Relaxed structures from a DFT study of Al on Nb's site paired with one Nb vacancy in Al3Nb (I4/mmm)

They can include metastable forms and reference structures, such as a clean host or a free molecule. Learned potentials proposed many of the starting structures, and made any amorphous part.

A periodic cell (Al82Nb25), relaxed in r2SCAN:
107
Lattice="0 -11.5036 0 -11.5036 0 0 5.7518 -5.7518 -12.8679" pbc="T T T"
Nb -5.749 -13.415 -12.838
Nb -1.92 -13.419 -12.849
Al -3.834 -11.505 -12.848
Nb -5.746 -9.593 -12.834
Nb -1.924 -9.59 -12.838
Al -5.765 -15.352 -10.717
Al -1.899 -15.356 -10.723
Al 1.917 -15.348 -10.732
Al -3.837 -13.467 -10.715
Al 0.017 -13.44 -10.723
Al 3.827 -13.435 -10.717
Al -5.79 -11.507 -10.705
Al -1.872 -11.502 -10.715
Al 1.918 -11.501 -10.734
Al 0.013 -9.574 -10.717
Al 3.828 -9.575 -10.711
Al -3.832 -9.548 -10.705
Al -5.764 -7.663 -10.711
Al -1.903 -7.663 -10.717
Al 1.917 -7.666 -10.729
Al -3.838 -5.753 -10.734
Al 0.009 -5.752 -10.732
Al 3.831 -5.752 -10.729
Al -5.758 -13.428 -8.553
Al -1.889 -13.45 -8.591
Al 1.923 -13.435 -8.581
Al -3.817 -11.522 -8.556
Nb 0.024 -11.509 -8.592
Nb 3.816 -11.501 -8.575
Al -1.91 -9.58 -8.553
Al 1.918 -9.572 -8.561
Nb -3.838 -7.651 -8.575
Nb 0.01 -7.66 -8.583
Nb 3.825 -7.66 -8.568
Al -5.766 -5.753 -8.561
Al -1.904 -5.758 -8.581
Al 1.921 -5.756 -8.577
Nb -3.83 -3.859 -8.592
Nb 0.018 -3.853 -8.584
Nb 3.825 -3.845 -8.583
Al -5.763 -9.576 -8.497
Al -3.834 -13.456 -6.45
Al -5.77 -11.497 -6.452
Al -1.883 -11.504 -6.45
Al -3.842 -9.569 -6.451
Al 0.012 -9.575 -6.451
Al -5.763 -3.848 -6.451
Al -7.681 -13.424 -6.429
Al 0.01 -13.431 -6.444
Al 1.916 -11.508 -6.416
Al -7.698 -9.576 -6.443
Al -1.915 -7.657 -6.429
Al 1.918 -7.658 -6.414
Al -5.763 -7.641 -6.443
Al -7.681 -5.753 -6.414
Al -3.831 -5.751 -6.416
Al 0.005 -5.755 -6.427
Al -1.908 -3.845 -6.444
Al 1.92 -3.84 -6.427
Nb -9.579 -13.413 -4.285
Nb -5.749 -13.413 -4.314
Nb -1.934 -13.405 -4.324
Al 0.002 -11.509 -4.297
Al -7.583 -11.405 -4.308
Al -3.94 -11.399 -4.335
Nb -1.926 -9.59 -4.314
Nb 1.911 -9.579 -4.278
Al -7.578 -7.761 -4.275
Al -3.933 -7.755 -4.307
Al -0.005 -7.662 -4.284
Nb -9.581 -5.758 -4.272
Nb -1.926 -5.76 -4.285
Nb -5.759 -5.746 -4.278
Al -7.677 -3.83 -4.284
Al -3.83 -3.837 -4.297
Al -0.003 -3.832 -4.288
Al -9.586 -11.509 -2.158
Al -1.925 -11.509 -2.169
Al -1.923 -7.663 -2.158
Al -3.83 -5.753 -2.158
Al -7.676 -1.912 -2.158
Al -3.83 -1.91 -2.169
Al -5.752 -11.516 -2.145
Al -7.687 -9.583 -2.134
Al -3.823 -9.586 -2.145
Al -0.002 -9.589 -2.135
Al -9.589 -7.659 -2.148
Al -5.755 -7.652 -2.135
Al 0.001 -5.751 -2.139
Al -7.68 -5.749 -2.148
Al -9.588 -3.836 -2.139
Al -5.75 -3.833 -2.135
Al -1.922 -3.834 -2.148
Al -0.001 -1.913 -2.148
Al -5.753 -9.586 -0.073
Nb -7.661 -11.502 -0.017
Nb -3.838 -11.501 -0.027
Al -9.589 -9.594 -0.013
Al -1.915 -9.586 -0.018
Nb -3.837 -7.678 -0.017
Al -1.927 -5.755 -0.001
Al -5.745 -5.75 -0.013
Nb -3.831 -3.829 -0.004
Al -9.584 -1.909 0
Al -5.753 -1.92 -0.018
Al -1.918 -1.917 -0.006
Nb -0.006 -0.004 -0.004

A periodic cell (Al82Nb25), relaxed in r2SCAN:
107
Lattice="0 -11.5036 0 -11.5036 0 0 5.7518 -5.7518 -12.8679" pbc="T T T"
Al -3.832 -15.349 -12.856
Al 0.003 -15.342 -12.863
Al 3.838 -15.34 -12.861
Al -3.832 -11.507 -12.854
Al 0.01 -11.507 -12.856
Al 0 -7.674 -12.861
Nb -5.742 -13.422 -12.849
Nb -1.918 -13.422 -12.845
Nb -5.747 -9.592 -12.849
Nb -1.918 -9.597 -12.849
Al 3.836 -7.672 -12.839
Al 3.821 -9.588 -10.755
Al -5.751 -7.657 -10.756
Al -5.752 -15.358 -10.706
Al -1.904 -15.349 -10.711
Al 1.912 -15.347 -10.717
Al -3.838 -13.455 -10.706
Al 0.01 -13.435 -10.711
Al 3.829 -13.441 -10.733
Al -5.792 -11.5 -10.728
Al -1.884 -11.502 -10.706
Al 1.917 -11.512 -10.726
Al 0.019 -9.587 -10.706
Al -3.839 -9.548 -10.727
Al -1.899 -7.665 -10.733
Al 1.902 -7.663 -10.748
Al -3.828 -5.753 -10.726
Al 0.008 -5.748 -10.717
Al 3.827 -5.737 -10.748
Al -5.742 -13.441 -8.58
Al -1.939 -13.4 -8.58
Al 1.919 -13.437 -8.58
Nb 0.034 -11.498 -8.58
Nb 3.833 -11.508 -8.58
Al -4.035 -11.304 -8.58
Al -1.898 -9.597 -8.58
Al 2.028 -9.48 -8.58
Al -6.019 -9.32 -8.58
Nb -3.832 -7.668 -8.58
Nb 0.02 -7.667 -8.58
Al -5.859 -5.864 -8.58
Al -1.902 -5.755 -8.58
Al 2.014 -5.85 -8.58
Nb -3.841 -3.869 -8.58
Nb 0.018 -3.854 -8.58
Nb 3.831 -3.855 -8.58
Al -3.838 -13.455 -6.454
Al -1.884 -11.502 -6.454
Al 0.019 -9.587 -6.454
Al -5.752 -3.855 -6.454
Al -7.675 -13.441 -6.427
Al 0.01 -13.435 -6.449
Al -5.792 -11.5 -6.432
Al 1.918 -11.512 -6.434
Al -7.683 -9.588 -6.404
Al -3.839 -9.548 -6.432
Al -5.751 -7.656 -6.404
Al -1.899 -7.665 -6.427
Al 1.902 -7.663 -6.412
Al -3.828 -5.753 -6.434
Al -7.677 -5.737 -6.412
Al 0.008 -5.748 -6.443
Al -1.904 -3.846 -6.449
Al 1.912 -3.844 -6.443
Nb -5.742 -13.421 -4.311
Nb -1.918 -13.422 -4.315
Al -7.673 -11.512 -4.288
Al -3.832 -11.507 -4.306
Al 0.01 -11.507 -4.304
Nb -9.58 -9.584 -4.291
Nb -5.747 -9.592 -4.311
Nb -1.918 -9.597 -4.311
Al -7.668 -7.672 -4.321
Al -3.827 -7.666 -4.288
Al 0 -7.674 -4.299
Nb -9.582 -5.757 -4.284
Nb -5.756 -5.76 -4.291
Nb -1.911 -5.755 -4.28
Al -7.665 -3.836 -4.299
Al -3.832 -3.846 -4.304
Al 0.003 -3.839 -4.297
Nb -9.584 -1.925 -4.28
Al -1.916 -11.51 -2.155
Al -1.914 -3.836 -2.152
Al -3.83 -1.919 -2.155
Al 0 -1.921 -2.153
Al -9.582 -11.509 -2.146
Al -5.747 -11.509 -2.149
Al -7.666 -9.588 -2.139
Al -3.831 -9.593 -2.149
Al 0.002 -9.589 -2.146
Al -9.582 -7.671 -2.137
Al -5.752 -7.673 -2.139
Al -1.914 -7.674 -2.146
Al -7.668 -5.758 -2.137
Al -3.831 -5.757 -2.146
Al 0.005 -5.757 -2.143
Al -9.583 -3.841 -2.143
Al -5.75 -3.837 -2.146
Al -7.666 -1.922 -2.146
Nb -7.663 -11.507 -0.012
Nb -3.833 -7.676 -0.012
Al -1.922 -5.761 -0.004
Nb -3.828 -3.832 -0.001
Al -9.579 -1.914 -0.004
Nb -3.83 -0.005 -0.008
Nb -0.004 -0.008 -0.001

A periodic cell (Al82Nb25), relaxed in r2SCAN:
107
Lattice="0 -11.5036 0 -11.5036 0 0 5.7518 -5.7518 -12.8679" pbc="T T T"
Nb -5.732 -13.404 -12.848
Nb -1.902 -13.408 -12.839
Al -3.815 -11.491 -12.815
Al 0.019 -11.491 -12.808
Al 3.844 -11.491 -12.832
Nb -5.732 -9.578 -12.849
Nb -1.902 -9.575 -12.839
Al -5.75 -15.325 -10.715
Al -1.899 -15.345 -10.711
Al 1.946 -15.333 -10.72
Al -3.804 -13.445 -10.704
Al 0.022 -13.449 -10.736
Al 3.835 -13.415 -10.698
Al -5.754 -11.491 -10.69
Al -1.844 -11.492 -10.691
Al 1.931 -11.491 -10.732
Al 3.835 -9.568 -10.698
Al -3.804 -9.538 -10.705
Al 0.022 -9.534 -10.736
Al -5.75 -7.657 -10.715
Al -1.899 -7.638 -10.711
Al 1.946 -7.649 -10.72
Al -3.826 -5.74 -10.737
Al 0.026 -5.74 -10.747
Al 3.85 -5.739 -10.729
Nb 3.836 -15.317 -8.58
Al -5.727 -13.375 -8.58
Al -1.771 -13.373 -8.58
Al 1.827 -13.33 -8.58
Al -3.628 -11.491 -8.58
Nb 3.8 -11.491 -8.58
Al 1.827 -9.653 -8.58
Al -5.727 -9.607 -8.58
Al -1.77 -9.61 -8.58
Nb 3.836 -7.665 -8.58
Nb -3.817 -7.645 -8.58
Nb 0.033 -7.628 -8.58
Al -5.752 -5.74 -8.58
Al -1.9 -5.74 -8.58
Al 1.955 -5.74 -8.58
Nb 0.033 -3.851 -8.58
Nb -3.817 -3.835 -8.58
Al -7.669 -13.415 -6.462
Al -3.803 -13.445 -6.456
Al -5.754 -11.491 -6.47
Al -1.844 -11.492 -6.469
Al -7.669 -9.568 -6.462
Al -3.804 -9.538 -6.455
Al 0.022 -13.449 -6.425
Al 1.931 -11.491 -6.428
Al 0.022 -9.534 -6.424
Al -5.75 -7.657 -6.445
Al -1.899 -7.638 -6.449
Al 1.946 -7.649 -6.44
Al -7.654 -5.74 -6.431
Al -3.826 -5.74 -6.423
Al 0.026 -5.74 -6.413
Al -5.75 -3.822 -6.445
Al -1.899 -3.842 -6.449
Al 1.946 -3.83 -6.441
Al 0.019 -11.491 -4.352
Nb -9.578 -13.409 -4.293
Nb -5.732 -13.405 -4.312
Nb -1.902 -13.408 -4.321
Al -7.66 -11.491 -4.328
Al -3.815 -11.491 -4.345
Nb -9.578 -9.574 -4.293
Nb -5.732 -9.578 -4.311
Nb -1.902 -9.575 -4.321
Al -7.654 -7.664 -4.291
Al -3.822 -7.652 -4.29
Al 0.015 -7.652 -4.291
Nb -9.565 -5.74 -4.269
Nb -5.744 -5.74 -4.279
Nb -1.903 -5.74 -4.275
Al -7.654 -3.815 -4.291
Al -3.821 -3.827 -4.29
Al 0.015 -3.827 -4.291
Al -5.733 -11.491 -2.159
Al -1.904 -11.491 -2.155
Al -7.653 -9.579 -2.154
Al -3.821 -9.58 -2.157
Al -7.653 -1.9 -2.154
Al -3.821 -1.899 -2.157
Al -9.575 -11.491 -2.149
Al 0.014 -9.577 -2.147
Al -9.573 -7.651 -2.135
Al -5.738 -7.654 -2.145
Al -1.901 -7.652 -2.138
Al -7.656 -5.739 -2.137
Al -3.824 -5.74 -2.143
Al 0.019 -5.74 -2.133
Al -9.573 -3.828 -2.135
Al -5.737 -3.825 -2.145
Al -1.901 -3.828 -2.138
Al 0.014 -1.902 -2.147
Nb -11.496 -11.491 -0.013
Nb -7.655 -11.491 -0.017
Nb -3.813 -11.491 -0.023
Al -9.573 -9.578 -0.002
Al -5.737 -9.579 -0.001
Al -1.903 -9.567 -0.001
Nb -3.826 -7.657 0.001
Nb -3.826 -3.822 0.001
Al -9.573 -1.901 -0.002
Al -5.737 -1.901 -0.001
Al -1.903 -1.912 -0.001

A periodic cell (Al82Nb25), relaxed in r2SCAN:
107
Lattice="0 -11.5036 0 -11.5036 0 0 5.7518 -5.7518 -12.8679" pbc="T T T"
Al -3.831 -11.503 -12.859
Al -0.004 -11.503 -12.859
Nb -5.738 -13.412 -12.835
Nb -1.917 -13.423 -12.829
Nb 1.903 -13.412 -12.835
Al 3.835 -11.503 -12.85
Nb -5.738 -9.594 -12.835
Nb -1.917 -9.583 -12.829
Nb 1.903 -9.594 -12.835
Al -3.856 -5.751 -10.752
Al 0.021 -5.751 -10.752
Al -5.771 -15.351 -10.718
Al -1.917 -15.389 -10.723
Al 1.937 -15.35 -10.718
Al -3.832 -13.486 -10.709
Al -0.002 -13.486 -10.708
Al 3.835 -13.43 -10.687
Al -5.759 -11.503 -10.688
Al -1.917 -11.503 -10.729
Al 1.925 -11.503 -10.688
Al 3.835 -9.576 -10.687
Al -3.832 -9.52 -10.709
Al -0.002 -9.52 -10.708
Al -5.771 -7.655 -10.718
Al 1.937 -7.656 -10.718
Al -1.917 -7.617 -10.723
Al 3.835 -5.751 -10.734
Al -1.917 -13.549 -8.581
Al -5.719 -13.408 -8.561
Al 1.885 -13.408 -8.561
Nb -7.669 -11.503 -8.572
Al -5.719 -9.598 -8.561
Al 1.885 -9.599 -8.561
Al -1.917 -9.457 -8.582
Nb -7.669 -7.665 -8.575
Nb -3.856 -7.61 -8.587
Nb 0.022 -7.609 -8.588
Al -5.784 -5.751 -8.567
Al -1.917 -5.751 -8.577
Al 1.95 -5.751 -8.567
Nb -3.856 -3.893 -8.587
Nb 0.022 -3.893 -8.587
Nb -7.669 -3.837 -8.575
Al -3.579 -11.503 -8.533
Al -0.256 -11.504 -8.533
Al -7.669 -13.426 -6.456
Al -5.749 -11.503 -6.461
Al 1.914 -11.503 -6.461
Al -7.669 -9.58 -6.456
Al -3.739 -13.419 -6.445
Al -0.095 -13.419 -6.445
Al -3.739 -9.587 -6.445
Al -0.096 -9.587 -6.445
Al -5.744 -7.683 -6.44
Al 1.91 -7.683 -6.44
Al -1.917 -7.634 -6.436
Al -7.669 -5.751 -6.422
Al -3.851 -5.751 -6.414
Al 0.017 -5.751 -6.414
Al -1.917 -3.869 -6.436
Al -5.744 -3.819 -6.44
Al 1.91 -3.819 -6.44
Al -3.76 -11.503 -4.394
Al -0.074 -11.503 -4.394
Nb -5.728 -13.408 -4.316
Nb 1.894 -13.408 -4.316
Al -7.669 -11.503 -4.323
Nb -5.728 -9.599 -4.316
Nb 1.894 -9.599 -4.316
Nb -1.917 -9.531 -4.288
Al -7.669 -7.688 -4.306
Al -3.839 -7.655 -4.286
Al 0.005 -7.655 -4.286
Nb -9.574 -5.752 -4.268
Nb -5.764 -5.752 -4.268
Nb -1.917 -5.752 -4.268
Al -7.669 -3.815 -4.306
Al -3.839 -3.849 -4.286
Al 0.005 -3.848 -4.286
Nb -1.917 -1.973 -4.288
Al -9.607 -11.503 -2.171
Al -5.731 -11.503 -2.171
Al -1.917 -11.503 -2.173
Al -7.669 -9.6 -2.16
Al -3.823 -9.59 -2.16
Al -0.011 -9.59 -2.16
Al -7.669 -1.903 -2.16
Al -3.823 -1.912 -2.16
Al -0.011 -1.912 -2.16
Al -9.585 -7.67 -2.144
Al -5.753 -7.67 -2.144
Al -1.917 -7.661 -2.137
Al -7.669 -5.751 -2.14
Al -3.84 -5.751 -2.132
Al 0.006 -5.751 -2.132
Al -9.585 -3.832 -2.144
Al -5.753 -3.832 -2.144
Al -1.917 -3.841 -2.137
Nb -7.669 -11.503 -0.028
Nb -3.823 -11.503 -0.021
Nb -0.011 -11.503 -0.021
Al -9.592 -9.597 -0.016
Al -5.746 -9.597 -0.016
Al -1.917 -9.576 -0.009
Al -9.591 -1.905 -0.016
Al -5.746 -1.905 -0.016
Al -1.917 -1.926 -0.009

A periodic cell (Al82Nb25), relaxed in r2SCAN:
107
Lattice="0 -11.5036 0 -11.5036 0 0 5.7518 -5.7518 -12.8679" pbc="T T T"
Al 3.844 -15.335 -12.864
Al 3.826 -11.504 -12.859
Nb -5.743 -13.405 -12.819
Al -3.831 -11.501 -12.84
Nb -5.747 -9.593 -12.828
Nb -1.925 -9.589 -12.845
Al -1.901 -15.355 -10.725
Al -5.762 -15.349 -10.711
Al 1.914 -15.346 -10.729
Al -3.828 -13.451 -10.703
Al 0.013 -13.437 -10.721
Al 3.826 -13.431 -10.706
Al -5.789 -11.493 -10.696
Al -1.876 -11.501 -10.717
Al 1.917 -11.497 -10.728
Al 0.007 -9.571 -10.716
Al 3.829 -9.57 -10.7
Al -3.836 -9.533 -10.716
Al -5.766 -7.664 -10.709
Al -1.905 -7.657 -10.722
Al 1.914 -7.666 -10.727
Al -3.84 -5.756 -10.737
Al 0.007 -5.751 -10.736
Al 3.83 -5.752 -10.726
Al -5.757 -13.435 -8.556
Al -1.909 -13.432 -8.587
Al 1.915 -13.432 -8.569
Nb 0.01 -11.502 -8.591
Nb 3.817 -11.491 -8.551
Al 1.907 -9.572 -8.568
Nb -7.68 -7.667 -8.551
Nb 0.005 -7.662 -8.591
Nb -3.847 -7.629 -8.613
Al -1.906 -5.761 -8.572
Al 1.914 -5.759 -8.567
Al -5.77 -5.748 -8.572
Nb -3.827 -3.858 -8.592
Nb 0.01 -3.852 -8.594
Nb 3.818 -3.85 -8.581
Al -3.841 -11.429 -8.522
Al -5.746 -9.558 -8.482
Al -1.92 -9.558 -8.548
Al -3.823 -13.449 -6.462
Al -0.021 -13.415 -6.452
Al -5.758 -3.853 -6.452
Al -7.68 -13.432 -6.434
Al -5.75 -11.501 -6.434
Al 1.899 -11.51 -6.417
Al -1.936 -11.428 -6.425
Al -7.697 -9.575 -6.407
Al -0.008 -9.57 -6.438
Al -2.03 -7.782 -6.435
Al -5.676 -7.688 -6.445
Al 1.905 -7.656 -6.42
Al -7.663 -5.773 -6.417
Al -3.818 -5.76 -6.431
Al -0.039 -5.791 -6.435
Al 1.9 -3.852 -6.435
Al -1.904 -3.847 -6.449
Al -3.806 -11.498 -4.388
Nb -1.915 -13.432 -4.318
Al -7.683 -11.509 -4.313
Al 0.004 -11.522 -4.298
Al -5.677 -9.592 -4.347
Nb -1.877 -9.599 -4.256
Nb 1.894 -9.579 -4.277
Al -7.68 -7.661 -4.282
Al -3.805 -7.672 -4.322
Al -0.009 -7.658 -4.298
Nb -5.75 -5.743 -4.278
Nb -1.909 -5.748 -4.278
Nb 1.9 -5.743 -4.275
Al -7.68 -3.837 -4.3
Al -3.82 -3.846 -4.302
Al -0.007 -3.838 -4.302
Nb -5.739 -1.935 -4.318
Nb 1.902 -1.934 -4.288
Al -9.597 -11.514 -2.158
Al -5.741 -11.541 -2.173
Al -1.912 -11.518 -2.16
Al -7.699 -9.58 -2.166
Al -3.78 -9.589 -2.154
Al -5.749 -7.629 -2.152
Al -3.818 -5.745 -2.153
Al -7.679 -1.926 -2.163
Al -3.818 -1.924 -2.169
Al -0.004 -9.593 -2.132
Al -9.603 -7.653 -2.144
Al -1.905 -7.658 -2.147
Al -7.684 -5.74 -2.148
Al 0.002 -5.745 -2.133
Al -9.594 -3.838 -2.14
Al -5.745 -3.836 -2.141
Al -1.914 -3.838 -2.142
Al 0 -1.923 -2.143
Nb -7.653 -11.495 -0.05
Nb -3.841 -11.5 -0.042
Al -9.592 -9.593 0
Al -5.749 -9.583 -0.029
Nb -7.668 -7.668 -0.001
Nb -3.836 -7.677 -0.025
Al -5.743 -5.744 0
Nb -3.83 -3.83 -0.001
Al -9.583 -1.908 -0.005
Al -5.752 -1.927 -0.01
Al -1.917 -1.918 -0.001
Nb -0.005 -0.005 -0.001

A periodic cell (Al82Nb25), relaxed in r2SCAN:
107
Lattice="0 -11.5036 0 -11.5036 0 0 5.7518 -5.7518 -12.8679" pbc="T T T"
Al 3.837 -11.506 -12.851
Nb -5.745 -9.591 -12.851
Nb 1.912 -9.589 -12.859
Nb -5.743 -13.417 -12.837
Nb -1.912 -13.41 -12.808
Nb 1.907 -13.415 -12.844
Al -3.838 -11.504 -12.843
Al 0.004 -11.5 -12.844
Nb -1.919 -9.592 -12.827
Al -5.767 -15.35 -10.716
Al -1.916 -15.37 -10.711
Al 1.936 -15.352 -10.72
Al -3.833 -13.473 -10.704
Al 0.009 -13.473 -10.707
Al 3.835 -13.43 -10.697
Al -5.769 -11.497 -10.699
Al -1.909 -11.495 -10.695
Al 1.937 -11.498 -10.709
Al 3.829 -9.571 -10.7
Al -3.832 -9.523 -10.714
Al 0.007 -9.506 -10.726
Al -5.77 -7.658 -10.723
Al -1.916 -7.634 -10.718
Al 1.935 -7.65 -10.729
Al -3.848 -5.753 -10.745
Al 0.013 -5.751 -10.749
Al 3.836 -5.752 -10.736
Al -1.907 -13.487 -8.57
Al -5.734 -13.406 -8.563
Al 1.904 -13.415 -8.564
Al -3.656 -11.469 -8.565
Al -0.105 -11.454 -8.571
Nb 3.825 -11.495 -8.581
Al -5.742 -9.592 -8.572
Nb 3.833 -7.667 -8.587
Nb -3.855 -7.635 -8.587
Nb 0.018 -7.591 -8.644
Al -5.775 -5.756 -8.567
Al -1.92 -5.754 -8.563
Al 1.943 -5.753 -8.57
Nb -3.853 -3.876 -8.576
Nb 0.02 -3.871 -8.581
Nb -7.668 -3.842 -8.577
Al 1.876 -9.568 -8.543
Al -1.87 -9.494 -8.532
Al 0.005 -13.454 -6.451
Al -7.694 -13.413 -6.457
Al -5.772 -11.496 -6.455
Al -7.692 -9.571 -6.451
Al -3.81 -13.455 -6.45
Al -1.838 -11.406 -6.447
Al 1.88 -11.431 -6.431
Al -3.822 -9.519 -6.427
Al -1.8 -7.75 -6.446
Al 1.807 -7.782 -6.448
Al -5.771 -7.66 -6.44
Al -7.711 -5.793 -6.426
Al -3.809 -5.791 -6.416
Al 0.015 -5.775 -6.427
Al -5.769 -3.859 -6.438
Al -1.91 -3.867 -6.444
Al 1.927 -3.851 -6.434
Al 0.006 -11.446 -4.379
Nb -5.745 -13.426 -4.314
Nb -1.909 -13.412 -4.342
Nb 1.904 -13.422 -4.306
Al -7.667 -11.512 -4.313
Al -3.842 -11.508 -4.325
Nb -9.55 -9.598 -4.261
Nb -5.75 -9.588 -4.309
Nb -1.97 -9.596 -4.283
Al -7.673 -7.677 -4.3
Al -3.84 -7.661 -4.288
Al -0.003 -7.734 -4.338
Nb -9.59 -5.768 -4.268
Nb -5.762 -5.755 -4.271
Nb -1.908 -5.765 -4.272
Al -7.678 -3.836 -4.303
Al -3.827 -3.848 -4.303
Al 0.001 -3.849 -4.293
Al -9.593 -11.499 -2.159
Al -5.748 -11.505 -2.156
Al -1.919 -11.498 -2.162
Al -7.67 -9.595 -2.153
Al -3.835 -9.593 -2.156
Al -0.002 -9.594 -2.164
Al -7.672 -1.916 -2.157
Al -3.833 -1.915 -2.159
Al 0 -1.906 -2.162
Al -9.589 -7.677 -2.144
Al -5.753 -7.666 -2.14
Al -1.917 -7.675 -2.144
Al -7.674 -5.755 -2.138
Al -3.835 -5.754 -2.141
Al 0.004 -5.768 -2.146
Al -9.595 -3.843 -2.145
Al -5.751 -3.841 -2.149
Al -1.909 -3.842 -2.145
Nb -7.67 -11.503 -0.02
Nb -3.826 -11.503 -0.026
Nb -0.009 -11.505 -0.017
Al -9.588 -9.592 -0.012
Al -5.75 -9.594 -0.015
Al -1.916 -9.579 -0.011
Al -9.59 -1.909 -0.015
Al -5.75 -1.91 -0.017
Al -1.917 -1.923 -0.01

A periodic cell (Al82Nb25), relaxed in r2SCAN:
107
Lattice="0 -11.5036 0 -11.5036 0 0 5.7518 -5.7518 -12.8679" pbc="T T T"
Nb -5.74 -13.426 -12.859
Nb 1.918 -13.418 -12.85
Al 3.839 -11.506 -12.863
Al -0.004 -7.665 -12.857
Al -3.835 -15.35 -12.842
Al 0.013 -15.344 -12.848
Nb -1.918 -13.417 -12.788
Al -3.848 -11.488 -12.81
Al 0.001 -11.507 -12.789
Nb -1.919 -9.592 -12.83
Nb 1.914 -9.593 -12.848
Al -5.792 -15.375 -10.771
Al -3.885 -13.475 -10.763
Al -5.775 -11.482 -10.753
Al -3.843 -5.766 -10.759
Al -1.897 -15.373 -10.72
Al 1.951 -15.354 -10.731
Al 0.021 -13.471 -10.654
Al 3.865 -13.43 -10.698
Al -1.964 -11.487 -10.655
Al 1.94 -11.517 -10.683
Al -0.01 -9.561 -10.684
Al 3.844 -9.577 -10.709
Al -3.849 -9.536 -10.733
Al -5.759 -7.652 -10.723
Al 1.931 -7.67 -10.715
Al -1.907 -7.632 -10.7
Al 0.031 -5.758 -10.726
Al 3.838 -5.77 -10.731
Al -5.534 -13.643 -8.581
Nb -2.185 -13.491 -8.581
Al 1.966 -13.421 -8.581
Al -0.149 -11.614 -8.581
Nb -7.576 -11.536 -8.581
Al -3.957 -11.474 -8.581
Al 1.927 -9.602 -8.581
Al -5.741 -9.542 -8.581
Al -1.913 -9.532 -8.581
Nb -7.635 -7.645 -8.581
Nb -3.826 -7.619 -8.581
Nb 0.006 -7.61 -8.581
Al 1.961 -5.765 -8.581
Al -5.64 -5.637 -8.581
Al -2.036 -5.589 -8.581
Nb -7.633 -3.854 -8.581
Nb 0.087 -3.899 -8.581
Al 0.021 -13.471 -6.508
Al -7.639 -13.43 -6.463
Al -1.964 -11.487 -6.507
Al 1.94 -11.517 -6.478
Al -7.66 -9.577 -6.453
Al -0.01 -9.561 -6.477
Al -1.907 -7.632 -6.461
Al -3.885 -13.475 -6.399
Al -5.775 -11.482 -6.409
Al -3.849 -9.536 -6.429
Al -5.759 -7.652 -6.439
Al 1.931 -7.67 -6.446
Al -7.665 -5.77 -6.43
Al -3.843 -5.766 -6.403
Al 0.031 -5.758 -6.436
Al -5.792 -3.872 -6.391
Al -1.897 -3.87 -6.441
Al 1.95 -3.85 -6.43
Nb -1.918 -13.417 -4.373
Al -3.847 -11.488 -4.351
Al 0.001 -11.507 -4.373
Nb -5.74 -13.426 -4.303
Nb 1.918 -13.418 -4.311
Al -7.664 -11.506 -4.298
Nb -5.759 -9.574 -4.273
Nb -1.919 -9.592 -4.331
Nb 1.914 -9.593 -4.313
Al -7.667 -7.674 -4.275
Al -3.832 -7.666 -4.293
Al -0.004 -7.665 -4.305
Nb -9.574 -5.762 -4.264
Nb -5.754 -5.757 -4.261
Nb -1.918 -5.742 -4.292
Al -7.67 -3.835 -4.288
Al -3.835 -3.846 -4.32
Al 0.013 -3.84 -4.314
Al -9.589 -11.505 -2.166
Al -1.917 -11.508 -2.179
Al 0.003 -9.597 -2.169
Al -1.918 -3.835 -2.156
Al -3.835 -1.918 -2.156
Al 0 -1.915 -2.173
Al -5.746 -11.5 -2.147
Al -7.67 -9.587 -2.138
Al -3.833 -9.589 -2.15
Al -9.587 -7.67 -2.138
Al -5.751 -7.666 -2.12
Al -1.92 -7.672 -2.15
Al -7.668 -5.756 -2.114
Al -3.837 -5.753 -2.128
Al 0.006 -5.748 -2.147
Al -9.585 -3.838 -2.144
Al -5.749 -3.845 -2.125
Al -7.672 -1.92 -2.144
Nb -7.67 -11.493 -0.002
Nb -3.822 -11.514 -0.03
Nb -0.002 -11.509 -0.033
Al -1.918 -9.587 -0.005
Nb -0.007 -3.822 -0.021
Al -9.584 -1.914 -0.001
Al -1.916 -1.922 -0.019
